Relaxed point defects in Ag2SnSe2S (Cmc21)

Each is one defect in a periodic cell, named by the atoms that it adds and removes. Nearby atoms may have rearranged, and its site needn't be the most stable one. Unless it was free, the lattice is the bulk crystal's, which may come from another functional.

One S vacancy (Ag16S7Se16Sn8, charge -2), relaxed in r2SCAN+rVV10:
47
Lattice="0 -7.3245 6.8262 0 -7.3245 -6.8262 12.4929 0 0" pbc="T T T"
Se 2.072 -5.967 -4.474
S 6.276 -6.21 -4.409
S 12.467 -9.82 -4.308
Se 10.547 -5.879 -4.331
Se 4.145 -9.682 -4.238
Se 8.368 -9.67 -4.234
Sn 6.251 -8.545 -3.541
Ag 1.867 -8.351 -3.48
Ag 10.617 -8.307 -3.442
Ag 4.257 -4.902 -3.448
Ag 8.278 -4.892 -3.424
Sn 0.142 -4.824 -3.173
S 12.476 -11.989 -0.958
S 6.242 -8.487 -1.001
Se 1.885 -1.717 -0.856
Se 4.045 -12.357 -0.766
Se 2.036 -8.33 -0.835
Se 10.454 -8.315 -0.787
Se 4.108 -5.002 -0.806
Se 8.368 -4.993 -0.793
Se 10.558 -1.643 -0.845
Se 8.464 -12.377 -0.711
Ag 1.579 -13.893 -0.137
Sn 6.242 -13.375 -0.119
Ag 8.299 -9.789 -0.058
Sn 0.002 -9.624 -0.107
Sn 6.238 -6.138 -0.121
Ag 1.403 -5.79 -0.096
Ag 4.303 -2.455 -0.056
Ag 8.163 -2.43 -0.051
Ag 10.887 -13.868 0.006
Ag 4.182 -9.792 -0.043
Ag 11.005 -5.772 -0.004
Sn 12.435 -3.264 -0.024
S 0.03 -9.895 2.302
S 6.265 -6.207 2.414
Se 4.11 -9.664 2.618
Se 8.375 -9.665 2.602
Se 10.422 -5.99 2.636
Se 2.038 -5.948 2.555
Sn 6.246 -8.554 3.273
Ag 10.762 -8.469 3.431
Ag 1.752 -8.4 3.438
Sn 12.476 -4.756 3.398
Ag 4.344 -4.845 3.46
Ag 8.154 -4.808 3.524
S 6.231 -8.387 5.808

One S vacancy (Ag16S7Se16Sn8, charge -1, atomic moments summing to 0.7 μB), loosely relaxed in r2SCAN+rVV10:
47
Lattice="0 -7.3245 6.8262 0 -7.3245 -6.8262 12.4929 0 0" pbc="T T T"
S 6.27 -6.226 -4.428
Se 2.117 -6.111 -4.432
S 12.477 -9.83 -4.323
Se 4.167 -9.755 -4.23
Se 8.355 -9.717 -4.24
Se 10.499 -6.033 -4.231
Sn 6.253 -8.563 -3.551
Ag 4.278 -4.888 -3.465
Ag 1.94 -8.488 -3.384
Ag 8.223 -4.879 -3.427
Ag 10.56 -8.466 -3.325
Sn 0.143 -5.052 -3.196
S 0.031 -12.015 -0.993
S 6.246 -8.444 -1.02
Se 4.097 -12.248 -0.792
Se 2.007 -8.326 -0.763
Se 4.116 -4.99 -0.827
Se 8.361 -4.952 -0.793
Se 1.92 -1.604 -0.833
Se 10.532 -1.468 -0.767
Se 8.426 -12.292 -0.733
Se 10.471 -8.35 -0.698
Ag 1.31 -5.668 -0.29
Ag 1.838 -13.729 -0.209
Sn 6.245 -13.375 -0.128
Sn 6.242 -6.108 -0.133
Ag 11.006 -5.719 -0.069
Ag 8.148 -2.407 -0.054
Ag 10.763 -13.617 0.007
Sn 0.012 -9.683 -0.032
Ag 4.225 -9.688 -0.002
Ag 8.233 -9.717 -0.011
Sn 12.425 -3.059 -0.026
Ag 4.319 -2.471 -0.039
S 0.023 -10.037 2.397
S 6.263 -6.227 2.4
Se 2.006 -5.987 2.376
Se 4.096 -9.661 2.637
Se 8.389 -9.667 2.628
Se 10.437 -6.032 2.564
Sn 6.246 -8.565 3.269
Ag 1.725 -8.408 3.423
Ag 4.282 -4.962 3.414
Sn 12.489 -4.799 3.351
Ag 10.778 -8.501 3.474
Ag 8.168 -4.881 3.484
S 6.216 -8.374 5.805

One Se vacancy (Ag16S8Se15Sn8, charge -2), relaxed in r2SCAN+rVV10:
47
Lattice="0 -7.3245 6.8262 0 -7.3245 -6.8262 12.4929 0 0" pbc="T T T"
Ag 2.161 -6.37 -5.682
S 6.349 -6.309 -4.456
Se 4.124 -9.727 -4.262
Se 8.384 -9.766 -4.203
Se 10.465 -5.841 -4.076
Sn 0.461 -5.155 -3.885
Ag 1.735 -8.531 -3.602
Ag 10.729 -8.353 -3.558
Sn 6.265 -8.646 -3.536
Ag 4.71 -4.715 -3.418
Ag 8.078 -4.733 -3.4
S 0.158 -4.544 -1.305
Se 8.34 -12.286 -1.02
Se 2.052 -8.514 -0.964
S 6.263 -8.475 -1.003
S 6.226 -1.147 -1.028
Se 10.402 -1.135 -0.968
Se 10.571 -8.768 -0.913
Se 3.992 -5.133 -0.92
Se 8.315 -5.019 -0.796
Se 2.161 -1.05 -0.668
Se 4.056 -12.397 -0.495
Ag 10.91 -6.145 -0.41
S 0.4 -12.305 -0.299
Sn 0.017 -2.332 -0.252
Sn 6.305 -13.454 -0.158
Ag 4.217 -9.75 -0.06
Sn 6.165 -6.126 -0.133
Ag 4.219 -2.662 -0.12
Sn 0.149 -9.935 -0.046
Ag 8.318 -9.793 -0.047
Ag 8.302 -2.476 -0.024
Ag 10.533 -13.346 0.115
Ag 1.517 -6.143 0.15
Se 10.377 -6.182 2.175
S 12.383 -2.559 2.174
S 0.213 -9.959 2.434
S 5.943 -6.204 2.405
Se 4.011 -9.655 2.622
Se 8.307 -9.604 2.565
Se 1.707 -5.796 2.693
Ag 8.205 -5.101 3.105
Sn 6.163 -8.53 3.262
Ag 10.847 -8.489 3.272
Ag 1.711 -8.22 3.515
Ag 3.906 -4.844 3.681
Sn 11.966 -4.718 3.662

One Se vacancy (Ag16S8Se15Sn8, charge -1, atomic moments summing to 0.7 μB), loosely relaxed in r2SCAN+rVV10:
47
Lattice="0 -7.3245 6.8262 0 -7.3245 -6.8262 12.4929 0 0" pbc="T T T"
Se 4.237 -9.749 -4.375
S 6.315 -6.286 -4.43
S 12.413 -9.856 -4.317
Se 8.389 -9.745 -4.215
Se 10.353 -5.92 -4.245
Sn 0.353 -5.36 -4.004
Sn 6.293 -8.604 -3.51
Ag 10.594 -8.357 -3.413
Ag 2.014 -9 -3.309
Ag 8.121 -4.762 -3.329
Ag 4.941 -4.589 -3.249
S 0.162 -4.685 -1.51
S 6.211 -8.428 -0.994
S 6.215 -1.097 -1.005
Se 8.277 -12.258 -0.87
S 0.064 -12.074 -0.945
Se 4.048 -5.066 -0.877
Se 10.389 -1.229 -0.918
Se 2.103 -8.478 -0.797
Se 10.424 -8.509 -0.776
Se 8.355 -5 -0.736
Se 2.02 -1.107 -0.733
Se 3.977 -12.349 -0.588
Sn 12.457 -2.552 -0.164
Ag 4.193 -2.524 -0.238
Sn 6.198 -13.419 -0.116
Sn 0.017 -9.717 -0.11
Sn 6.198 -6.083 -0.093
Ag 10.99 -5.95 -0.122
Ag 10.586 -13.455 0.015
Ag 4.31 -9.805 0.017
Ag 8.176 -9.766 -0.009
Ag 1.542 -5.988 0.041
Ag 8.197 -2.434 -0.026
Ag 1.714 -13.516 0.575
S 0.093 -10.086 2.303
S 6.085 -6.177 2.437
Se 10.44 -6.113 2.471
Se 8.332 -9.62 2.604
Se 2 -6.013 2.577
Se 4.067 -9.661 2.653
Ag 10.832 -8.611 3.347
Sn 6.203 -8.509 3.292
Ag 8.176 -4.972 3.322
Sn 12.41 -4.83 3.375
Ag 1.653 -8.468 3.496
Ag 4.146 -4.814 3.621

One Ag vacancy (Ag15S8Se16Sn8, charge -1), relaxed in r2SCAN+rVV10:
47
Lattice="0 -7.3245 6.8262 0 -7.3245 -6.8262 12.4929 0 0" pbc="T T T"
Se 2.048 -5.993 -4.608
S 6.256 -6.232 -4.424
Se 4.141 -9.71 -4.219
Se 8.373 -9.675 -4.21
Se 10.398 -6.008 -4.222
Sn 0.065 -4.909 -3.597
Sn 6.243 -8.552 -3.545
Ag 4.21 -4.965 -3.462
Ag 10.698 -8.496 -3.411
Ag 1.893 -8.313 -3.442
Ag 8.116 -4.819 -3.4
S 0.03 -4.744 -1.061
S 0.159 -12.108 -0.992
S 6.195 -8.432 -1.018
S 6.258 -1.115 -1.018
Se 8.374 -12.316 -0.808
Se 2.123 -8.624 -0.845
Se 10.399 -8.622 -0.804
Se 8.356 -4.997 -0.796
Se 4.135 -4.929 -0.834
Se 10.418 -1.3 -0.779
Se 4.013 -12.489 -0.689
Se 2.063 -1.054 -0.717
Sn 0.022 -9.797 -0.155
Sn 6.236 -13.426 -0.137
Ag 4.37 -9.979 -0.052
Sn 6.22 -6.101 -0.124
Sn 0.08 -2.417 -0.146
Ag 10.753 -13.437 -0.001
Ag 8.085 -9.817 -0.008
Ag 1.863 -6.148 0.015
Ag 10.695 -6.143 0.028
Ag 8.132 -2.491 0.009
Ag 4.249 -2.413 -0.043
S 0.023 -9.884 2.373
S 6.189 -6.233 2.4
S 0.064 -2.567 2.39
Se 4.142 -9.729 2.589
Se 8.367 -9.657 2.595
Se 2.106 -6.029 2.606
Se 10.4 -6.001 2.626
Sn 6.23 -8.564 3.287
Sn 0.023 -4.86 3.343
Ag 10.685 -8.491 3.445
Ag 8.069 -4.845 3.416
Ag 1.875 -8.517 3.521
Ag 4.362 -4.828 3.579

One Sn vacancy (Ag16S8Se16Sn7, charge -4), loosely relaxed in r2SCAN+rVV10:
47
Lattice="0 -7.3245 6.8262 0 -7.3245 -6.8262 12.4929 0 0" pbc="T T T"
S 0.071 -9.773 -4.382
S 6.312 -6.265 -4.383
Se 8.345 -9.782 -4.178
Se 4.106 -9.653 -4.22
Se 1.712 -5.302 -4.231
Se 10.921 -5.654 -3.981
Ag 10.496 -8.167 -3.717
Ag 2.331 -7.722 -3.722
Ag 8.487 -5.144 -3.616
Sn 6.257 -8.584 -3.487
Ag 4.13 -5.377 -3.473
Se 2.024 -8.558 -1.088
S 0.037 -4.726 -1.106
S 12.479 -12.025 -0.987
Se 10.359 -8.565 -1.019
S 6.194 -8.444 -0.961
Se 2.033 -1.318 -0.957
Se 8.402 -5.053 -0.94
Se 10.464 -1.348 -0.932
S 6.299 -1.146 -0.937
Se 4.125 -12.365 -0.768
Se 4.115 -5.02 -0.806
Se 8.441 -12.362 -0.655
Sn 6.266 -13.464 -0.114
Sn 12.444 -9.669 -0.13
Sn 6.274 -6.045 -0.118
Sn 0.019 -2.607 -0.079
Ag 4.28 -2.484 -0.066
Ag 4.107 -9.778 0.035
Ag 8.244 -9.756 0.039
Ag 10.821 -6.16 -0.006
Ag 8.264 -2.579 -0.007
Ag 1.685 -6.183 0.053
Ag 1.911 -13.85 0.432
Ag 10.517 -13.978 0.61
S 12.355 -9.835 2.221
S 6.231 -6.222 2.378
Se 2.075 -5.997 2.64
Se 10.403 -5.881 2.581
Se 4.038 -10.047 2.672
Se 8.249 -9.762 2.669
Ag 1.781 -8.593 3.19
Ag 10.576 -8.437 3.221
Sn 6.074 -8.643 3.276
Sn 0.011 -4.739 3.395
Ag 4.365 -4.836 3.453
Ag 8.087 -4.957 3.592

One Sn vacancy (Ag16S8Se16Sn7, charge -2), relaxed in r2SCAN+rVV10:
47
Lattice="0 -7.3245 6.8262 0 -7.3245 -6.8262 12.4929 0 0" pbc="T T T"
S 0.02 -9.861 -4.407
S 5.91 -6.275 -4.391
Se 4.197 -9.848 -4.305
Se 8.388 -9.596 -4.263
Se 1.504 -5.911 -4.174
Se 11.553 -5.829 -4.009
Ag 2.111 -8.345 -3.745
Ag 10.61 -8.197 -3.685
Sn 6.209 -8.598 -3.501
Ag 7.57 -4.719 -3.376
Ag 4.071 -4.691 -3.285
S 0.025 -4.7 -1.124
S 12.379 -12.016 -1.017
Se 2.055 -8.577 -1.046
S 6.278 -8.518 -0.977
Se 10.391 -8.523 -0.987
S 6.212 -1.167 -1.016
Se 8.402 -5.055 -0.92
Se 10.457 -1.303 -0.908
Se 2.03 -1.237 -0.869
Se 4.107 -12.282 -0.754
Se 4.063 -5.18 -0.715
Se 8.458 -12.51 -0.549
Ag 4.167 -2.601 -0.189
Sn 6.196 -13.483 -0.096
Ag 8.352 -9.888 -0.081
Sn 12.47 -9.659 -0.122
Sn 6.297 -6.154 -0.125
Sn 0.015 -2.582 -0.108
Ag 8.26 -2.536 -0.09
Ag 4.158 -9.724 -0.017
Ag 10.865 -6.126 0.045
Ag 1.778 -13.457 0.111
Ag 1.545 -6.227 0.057
Ag 10.854 -13.822 0.486
S 0.007 -10.035 2.217
S 6.407 -6.233 2.428
Se 8.406 -9.719 2.594
Se 4.055 -9.569 2.608
Se 2.087 -6.025 2.619
Se 10.384 -5.988 2.622
Sn 6.272 -8.582 3.272
Ag 10.908 -8.501 3.303
Sn 0.003 -4.818 3.346
Ag 1.536 -8.51 3.368
Ag 4.394 -5.005 3.475
Ag 8.309 -4.679 3.69

One Sn vacancy (Ag16S8Se16Sn7, charge -3, atomic moments summing to 0.7 μB), loosely relaxed in r2SCAN+rVV10:
47
Lattice="0 -7.3245 6.8262 0 -7.3245 -6.8262 12.4929 0 0" pbc="T T T"
S 12.483 -9.743 -4.428
S 6.246 -6.225 -4.355
Se 1.63 -5.468 -4.263
Se 4.14 -9.701 -4.197
Se 8.345 -9.738 -4.192
Se 10.858 -5.551 -4.141
Ag 10.37 -8.011 -3.702
Ag 2.296 -7.838 -3.704
Sn 6.255 -8.557 -3.482
Ag 4.054 -5.228 -3.405
Ag 8.4 -5.155 -3.442
S 0.008 -4.76 -1.168
Se 2.081 -8.528 -1.074
S 12.471 -11.992 -1.037
Se 10.371 -8.512 -1.039
Se 2.045 -1.407 -1
Se 10.45 -1.394 -0.987
S 6.254 -1.127 -0.991
S 6.24 -8.49 -0.948
Se 4.121 -5.04 -0.765
Se 8.378 -5.031 -0.799
Se 4.092 -12.359 -0.692
Se 8.442 -12.39 -0.649
Sn 12.472 -9.647 -0.214
Sn 6.253 -13.453 -0.09
Sn 6.258 -6.115 -0.087
Sn 0 -2.648 -0.108
Ag 8.29 -9.798 0.028
Ag 1.661 -6.156 0.044
Ag 10.835 -6.137 0.038
Ag 4.299 -2.506 -0.027
Ag 8.196 -2.509 -0.014
Ag 4.164 -9.761 0.052
Ag 2.112 -13.979 0.432
Ag 10.407 -14.045 0.549
S 12.443 -9.903 2.14
S 6.239 -6.277 2.446
Se 2.059 -5.955 2.623
Se 10.394 -5.918 2.609
Se 4.102 -9.864 2.687
Se 8.361 -9.803 2.659
Ag 1.726 -8.533 3.167
Ag 10.747 -8.453 3.179
Sn 6.22 -8.672 3.271
Sn 12.48 -4.7 3.355
Ag 4.35 -4.879 3.521
Ag 8.104 -4.901 3.588

One Sn vacancy (Ag16S8Se16Sn7, charge -1, atomic moments summing to 0.7 μB), relaxed in r2SCAN+rVV10:
47
Lattice="0 -7.3245 6.8262 0 -7.3245 -6.8262 12.4929 0 0" pbc="T T T"
S 6.111 -6.252 -4.402
Se 1.244 -6.179 -4.356
Se 11.412 -6.183 -4.353
Se 4.15 -9.724 -4.282
Se 8.387 -9.628 -4.24
Sn 6.235 -8.585 -3.497
Ag 1.904 -8.523 -3.472
Ag 10.682 -8.472 -3.408
Ag 7.687 -4.66 -3.269
Ag 4.628 -4.541 -3.154
S 12.444 -4.693 -1.305
S 0.018 -11.991 -1.085
S 6.252 -8.446 -0.979
S 6.227 -1.088 -0.994
Se 2.072 -8.54 -0.872
Se 2.045 -1.298 -0.868
Se 4.135 -12.22 -0.772
Se 10.396 -8.541 -0.828
Se 8.411 -5.02 -0.811
Se 10.423 -1.282 -0.839
Se 8.374 -12.272 -0.707
Se 4.05 -5.108 -0.723
Sn 12.479 -2.607 -0.175
Sn 6.229 -13.413 -0.098
Sn 6.267 -6.105 -0.104
Ag 4.277 -2.548 -0.124
Ag 1.906 -13.468 -0.041
Ag 10.665 -13.468 -0.016
Ag 4.257 -9.707 0.046
Sn 12.489 -9.688 -0.034
Ag 1.46 -6.096 0.029
Ag 8.177 -2.49 -0.045
Ag 8.205 -9.736 0.065
Ag 10.92 -6.066 0.068
S 0.006 -10.224 2.281
S 6.306 -6.191 2.436
S 0.003 -2.662 2.358
Se 4.086 -9.571 2.649
Se 2.091 -6.127 2.576
Se 10.392 -6.132 2.634
Se 8.42 -9.653 2.671
Sn 6.272 -8.524 3.297
Sn 0.003 -4.927 3.28
Ag 1.48 -8.59 3.374
Ag 10.987 -8.623 3.396
Ag 4.315 -4.884 3.423
Ag 8.237 -4.785 3.484

One interstitial S atom (Ag16S9Se16Sn8, charge -2), loosely relaxed in r2SCAN+rVV10:
49
Lattice="0 -7.3245 6.8262 0 -7.3245 -6.8262 12.4929 0 0" pbc="T T T"
S 6.177 -6.201 -4.436
Se 2.018 -6.009 -4.391
Se 4.226 -9.779 -4.205
Se 8.44 -9.541 -4.141
Se 10.469 -6.098 -4.143
Ag 1.775 -8.586 -4.001
Sn 6.26 -8.509 -3.541
Ag 8.195 -4.93 -3.468
Ag 4.211 -4.824 -3.489
Ag 11.057 -8.591 -3.365
Sn 0.047 -5.005 -3.213
Se 1.836 -8.605 -1.35
S 12.322 -11.913 -1.22
S 6.234 -8.309 -1.029
Se 10.194 -8.545 -0.923
Se 4.029 -4.961 -0.865
Se 8.387 -12.397 -0.752
Se 8.186 -4.708 -0.844
Se 4.06 -12.139 -0.719
S 12.476 -5.079 -0.734
Se 10.286 -1.221 -0.739
Sn 12.421 -2.584 -0.552
Se 2.141 -1.32 -0.362
Ag 1.607 -13.418 -0.283
Ag 4.078 -9.422 -0.305
Sn 6.167 -13.336 -0.138
Ag 8.022 -9.885 -0.128
Sn 6.177 -5.998 -0.141
Ag 10.263 -6.116 -0.03
Ag 4.532 -2.574 0.031
Ag 10.913 -13.462 0.105
Ag 1.993 -6.522 0.102
Ag 7.988 -2.247 0.115
Sn 1.028 -10.22 0.506
S 11.184 -9.394 0.9
S 12.409 -2.79 2.094
Se 4.054 -9.674 2.401
S 6.251 -6.208 2.375
Se 8.233 -9.752 2.526
Se 2.099 -6.095 2.631
Se 10.218 -6.021 2.587
Sn 6.157 -8.574 3.211
Sn 12.404 -4.971 3.209
Ag 10.431 -8.475 3.398
Ag 4.346 -4.937 3.513
Ag 8.051 -4.695 3.485
S 0.15 -9.919 3.686
Ag 2.3 -8.363 3.86
S 6.119 -8.319 5.729

One interstitial S atom (Ag16S9Se16Sn8, charge -1, atomic moments summing to 0.7 μB), relaxed in r2SCAN+rVV10:
49
Lattice="0 -7.3245 6.8262 0 -7.3245 -6.8262 12.4929 0 0" pbc="T T T"
Se 2.037 -5.945 -4.479
S 6.124 -6.18 -4.42
Se 4.257 -9.812 -4.182
Ag 1.849 -8.553 -4.207
Se 10.468 -6.103 -4.156
Se 8.496 -9.467 -4.085
Sn 6.264 -8.494 -3.532
Ag 8.161 -4.952 -3.479
Ag 4.176 -4.692 -3.511
Sn 0.062 -5.019 -3.245
Ag 11.189 -8.485 -3.127
Se 1.535 -8.611 -1.508
S 12.41 -12.083 -1.201
S 6.074 -8.329 -1.003
Se 10.288 -1.266 -0.959
Se 4.035 -4.975 -0.88
Se 8.16 -4.684 -0.851
Se 8.373 -12.338 -0.751
Se 10.091 -8.512 -0.77
S 12.465 -5.097 -0.755
Se 4.073 -12.04 -0.689
Sn 12.411 -2.622 -0.555
Ag 1.763 -13.61 -0.486
Se 2.194 -1.508 -0.261
Ag 3.817 -9.207 -0.226
Sn 6.157 -13.29 -0.123
Ag 7.84 -9.871 -0.083
Sn 6.175 -6.01 -0.125
Ag 2.09 -6.68 0.018
Ag 10.232 -6.012 0.036
Ag 10.848 -13.563 0.093
Ag 4.739 -2.668 0.084
Ag 8.051 -2.196 0.186
Sn 1.01 -10.273 0.431
S 10.986 -9.686 0.85
S 12.287 -2.757 2.113
S 6.309 -6.149 2.393
Se 3.973 -9.508 2.495
Se 2.117 -6.032 2.517
Se 8.16 -9.744 2.556
Se 10.287 -6.177 2.641
Ag 10.628 -8.74 3.211
Sn 6.133 -8.491 3.245
Sn 12.419 -4.951 3.187
Ag 8.23 -4.655 3.45
Ag 4.373 -4.98 3.575
S 0.307 -9.92 3.654
Ag 2.347 -8.032 4.098
S 6.151 -8.277 5.773

One interstitial Se atom (Ag16S8Se17Sn8, charge -2), relaxed in r2SCAN+rVV10:
49
Lattice="0 -7.3245 6.8262 0 -7.3245 -6.8262 12.4929 0 0" pbc="T T T"
S 6.196 -6.195 -4.456
Se 2.011 -6.088 -4.302
Se 4.177 -9.733 -4.238
Se 8.379 -9.608 -4.174
Se 10.416 -6.114 -4.156
Ag 1.695 -8.634 -3.808
Sn 6.236 -8.505 -3.565
Ag 10.948 -8.641 -3.479
Ag 8.149 -4.863 -3.452
Ag 4.236 -4.842 -3.494
Sn 0 -5.074 -3.199
S 12.323 -11.805 -1.237
Se 2.081 -8.578 -1.232
S 6.325 -8.28 -1.065
Se 10.224 -8.557 -0.999
Se 4.022 -4.931 -0.877
Se 8.385 -12.394 -0.781
Se 4.063 -12.238 -0.763
Se 8.201 -4.726 -0.834
S 12.462 -5.085 -0.719
Se 10.316 -1.177 -0.679
Sn 12.436 -2.571 -0.533
Se 2.093 -1.204 -0.484
Ag 4.345 -9.609 -0.332
Sn 6.188 -13.38 -0.157
Sn 6.164 -5.981 -0.152
Ag 1.5 -13.297 -0.109
Ag 8.064 -9.894 -0.116
Ag 10.276 -6.169 -0.042
Ag 4.408 -2.514 -0.018
Ag 10.929 -13.373 0.093
Ag 1.966 -6.432 0.126
Ag 8.008 -2.26 0.076
Sn 1.216 -10.216 0.575
Se 11.223 -9.419 0.993
S 12.449 -2.79 2.079
S 6.208 -6.24 2.348
Se 4.042 -9.722 2.36
Se 8.261 -9.703 2.53
Se 10.217 -5.938 2.573
Se 2.119 -6.11 2.664
Sn 6.135 -8.608 3.205
Sn 12.436 -4.968 3.226
Ag 10.403 -8.343 3.504
Ag 4.37 -4.872 3.465
Ag 7.966 -4.747 3.474
S 0.056 -9.98 3.675
Ag 2.17 -8.485 3.713
S 6.129 -8.353 5.732

One interstitial Se atom (Ag16S8Se17Sn8, charge -1, atomic moments summing to 0.7 μB), loosely relaxed in r2SCAN+rVV10:
49
Lattice="0 -7.3245 6.8262 0 -7.3245 -6.8262 12.4929 0 0" pbc="T T T"
S 6.17 -6.195 -4.432
Se 2.02 -6.057 -4.334
Se 4.225 -9.754 -4.236
Se 10.439 -6.055 -4.173
Se 8.446 -9.576 -4.136
Ag 1.689 -8.666 -4.053
Sn 6.265 -8.508 -3.556
Ag 8.154 -4.888 -3.495
Ag 4.199 -4.783 -3.501
Ag 10.988 -8.527 -3.347
Sn 0.037 -5.051 -3.192
Se 1.844 -8.583 -1.382
S 12.297 -11.857 -1.271
S 6.216 -8.281 -1.044
Se 10.16 -8.477 -0.873
Se 3.986 -4.938 -0.876
Se 8.137 -4.666 -0.868
Se 10.35 -1.189 -0.871
Se 8.368 -12.348 -0.759
Se 4.037 -12.198 -0.714
S 12.431 -5.092 -0.72
Sn 12.448 -2.605 -0.531
Ag 4.108 -9.5 -0.377
Se 2.108 -1.266 -0.298
Ag 1.457 -13.359 -0.151
Sn 6.171 -13.342 -0.127
Ag 7.938 -9.869 -0.088
Sn 6.134 -5.968 -0.144
Ag 10.141 -6.025 0.029
Ag 4.5 -2.543 -0.018
Ag 10.879 -13.42 0.07
Ag 1.997 -6.551 0.119
Ag 8.123 -2.193 0.113
Sn 1.215 -10.266 0.459
Se 11.059 -9.705 0.897
S 12.267 -2.817 2.088
Se 4.042 -9.634 2.392
S 6.259 -6.176 2.368
Se 8.212 -9.699 2.554
Se 10.284 -6.177 2.638
Se 2.165 -6.06 2.623
Sn 6.129 -8.521 3.239
Sn 12.443 -5.012 3.181
Ag 10.614 -8.684 3.329
Ag 8.151 -4.753 3.449
Ag 4.431 -4.863 3.548
S 0.296 -9.956 3.691
Ag 2.417 -8.271 3.968
S 6.178 -8.321 5.766

One interstitial Ag atom (Ag17S8Se16Sn8, charge +1), loosely relaxed in r2SCAN+rVV10:
49
Lattice="0 -7.3245 6.8262 0 -7.3245 -6.8262 12.4929 0 0" pbc="T T T"
S 6.253 -6.246 -4.458
S 0.001 -9.805 -4.442
Se 4.136 -9.708 -4.219
Se 8.361 -9.69 -4.239
Se 2.138 -6.019 -4.22
Se 10.357 -6.036 -4.209
Sn 6.248 -8.552 -3.563
Sn 12.491 -4.976 -3.5
Ag 1.904 -8.486 -3.381
Ag 10.598 -8.494 -3.366
Ag 4.436 -4.832 -3.425
Ag 8.074 -4.829 -3.422
S 6.251 -8.42 -1.054
S 0.004 -12.16 -1.002
S 12.484 -4.778 -0.994
Se 4.123 -12.294 -0.795
Se 8.367 -12.304 -0.82
Se 2.111 -8.665 -0.787
Se 10.381 -8.66 -0.767
Se 4.167 -4.927 -0.837
Se 8.32 -4.931 -0.837
Se 2.123 -1.338 -0.844
Se 10.367 -1.324 -0.83
Sn 6.242 -6.117 -0.15
Sn 12.49 -2.435 -0.15
Sn 6.247 -13.429 -0.14
Sn 0.002 -9.862 -0.147
Ag 1.875 -13.539 0.028
Ag 10.622 -13.523 0.035
Ag 4.442 -9.821 0.009
Ag 8.05 -9.837 0.011
Ag 1.971 -6.137 -0.033
Ag 10.512 -6.134 -0.016
Ag 4.412 -2.466 0.022
Ag 8.073 -2.46 0.004
Ag 12.488 -7.313 1.529
S 6.242 -6.291 2.349
S 12.485 -9.978 2.376
Se 4.12 -9.693 2.592
Se 8.367 -9.686 2.587
Se 2.144 -5.914 2.646
Se 10.345 -5.912 2.667
Sn 6.242 -8.587 3.278
Sn 0.002 -4.75 3.329
Ag 1.849 -8.486 3.395
Ag 10.634 -8.477 3.403
Ag 4.602 -4.791 3.491
Ag 7.878 -4.771 3.472
S 6.237 -8.41 5.785

One interstitial Sn atom (Ag16S8Se16Sn9, charge +2), loosely relaxed in r2SCAN+rVV10:
49
Lattice="0 -7.3245 6.8262 0 -7.3245 -6.8262 12.4929 0 0" pbc="T T T"
S 6.27 -6.176 -4.404
Se 8.38 -9.524 -4.333
Se 4.152 -9.707 -4.206
Se 2.203 -6.053 -4.237
Se 10.497 -6.247 -4.139
Ag 1.848 -8.537 -3.491
Sn 6.236 -8.527 -3.546
Sn 0.114 -4.968 -3.471
Ag 8.235 -4.896 -3.408
Ag 4.433 -4.763 -3.407
Ag 10.667 -8.749 -3.245
S 0.09 -11.993 -1.085
S 6.192 -8.289 -1.057
Se 8.22 -12.248 -0.96
S 12.431 -4.804 -0.985
Se 2.279 -8.463 -0.921
Se 4.062 -12.255 -0.797
Se 8.41 -4.964 -0.809
Se 4.145 -4.823 -0.825
Se 2.111 -1.309 -0.801
Se 10.391 -1.305 -0.841
Se 10.444 -8.751 -0.69
Sn 0.266 -9.667 -0.201
Sn 6.136 -13.415 -0.064
Sn 6.234 -5.984 -0.143
Sn 0.004 -2.465 -0.15
Ag 8.072 -2.489 -0.086
Ag 1.791 -13.496 0.023
Ag 4.396 -9.793 0.013
Ag 1.897 -6.027 -0.006
Ag 11.148 -13.68 0.111
Ag 10.591 -6.233 0.071
Ag 4.433 -2.385 0.053
Ag 7.206 -10.115 0.31
Sn 9.873 -11.099 0.973
S 0.068 -10.003 2.329
S 6.292 -6.141 2.378
S 0.019 -2.621 2.358
Se 4.018 -9.644 2.581
Se 2.165 -6.063 2.57
Se 8.249 -9.616 2.732
Se 10.396 -6.08 2.67
Sn 0.049 -4.939 3.224
Ag 8.201 -4.67 3.194
Sn 6.059 -8.418 3.293
Ag 10.817 -8.55 3.416
Ag 1.727 -8.475 3.476
Ag 4.409 -4.852 3.45
S 6.243 -8.351 5.796

S in place of one Ag atom (Ag15S9Se16Sn8, charge +1), relaxed in r2SCAN+rVV10:
48
Lattice="0 -7.3245 6.8262 0 -7.3245 -6.8262 12.4929 0 0" pbc="T T T"
S 6.33 -6.284 -4.424
Se 10.353 -6.003 -4.336
Se 4.175 -9.778 -4.179
Se 8.376 -9.717 -4.245
Se 2.316 -6.053 -4.218
Sn 12.469 -4.866 -3.702
Ag 1.835 -8.635 -3.592
Sn 6.278 -8.607 -3.502
Ag 10.609 -8.436 -3.421
Ag 8.111 -4.783 -3.357
Ag 4.689 -4.734 -3.368
S 12.464 -4.798 -1.175
S 0.055 -12.068 -1.057
Se 1.979 -8.544 -0.993
S 6.222 -8.428 -0.988
Se 8.373 -12.252 -0.893
Se 4.09 -5.023 -0.854
Se 10.319 -1.293 -0.883
Se 10.291 -8.586 -0.838
Se 8.317 -4.914 -0.77
Se 2.121 -1.557 -0.744
Se 4.163 -12.093 -0.559
Sn 12.402 -9.758 -0.249
Sn 12.382 -2.503 -0.193
Ag 10.67 -13.451 -0.104
Sn 6.334 -13.406 -0.083
Sn 6.219 -6.093 -0.112
Ag 8.078 -9.822 0.047
Ag 1.775 -6.136 0.009
Ag 10.644 -6.116 -0.045
Ag 7.996 -2.397 -0.002
Ag 4.18 -9.437 0.094
Ag 4.53 -2.637 0.08
S 2.703 -13.718 0.438
S 0.108 -9.88 2.27
S 12.374 -2.593 2.329
S 6.105 -6.19 2.417
Se 10.357 -6.076 2.549
Se 8.364 -9.635 2.619
Se 2.033 -6.028 2.576
Se 4.089 -9.654 2.676
Sn 6.235 -8.512 3.265
Ag 8.079 -4.898 3.329
Sn 12.413 -4.879 3.3
Ag 10.775 -8.536 3.369
Ag 1.802 -8.421 3.575
Ag 4.16 -4.884 3.635
S 6.121 -8.346 5.793
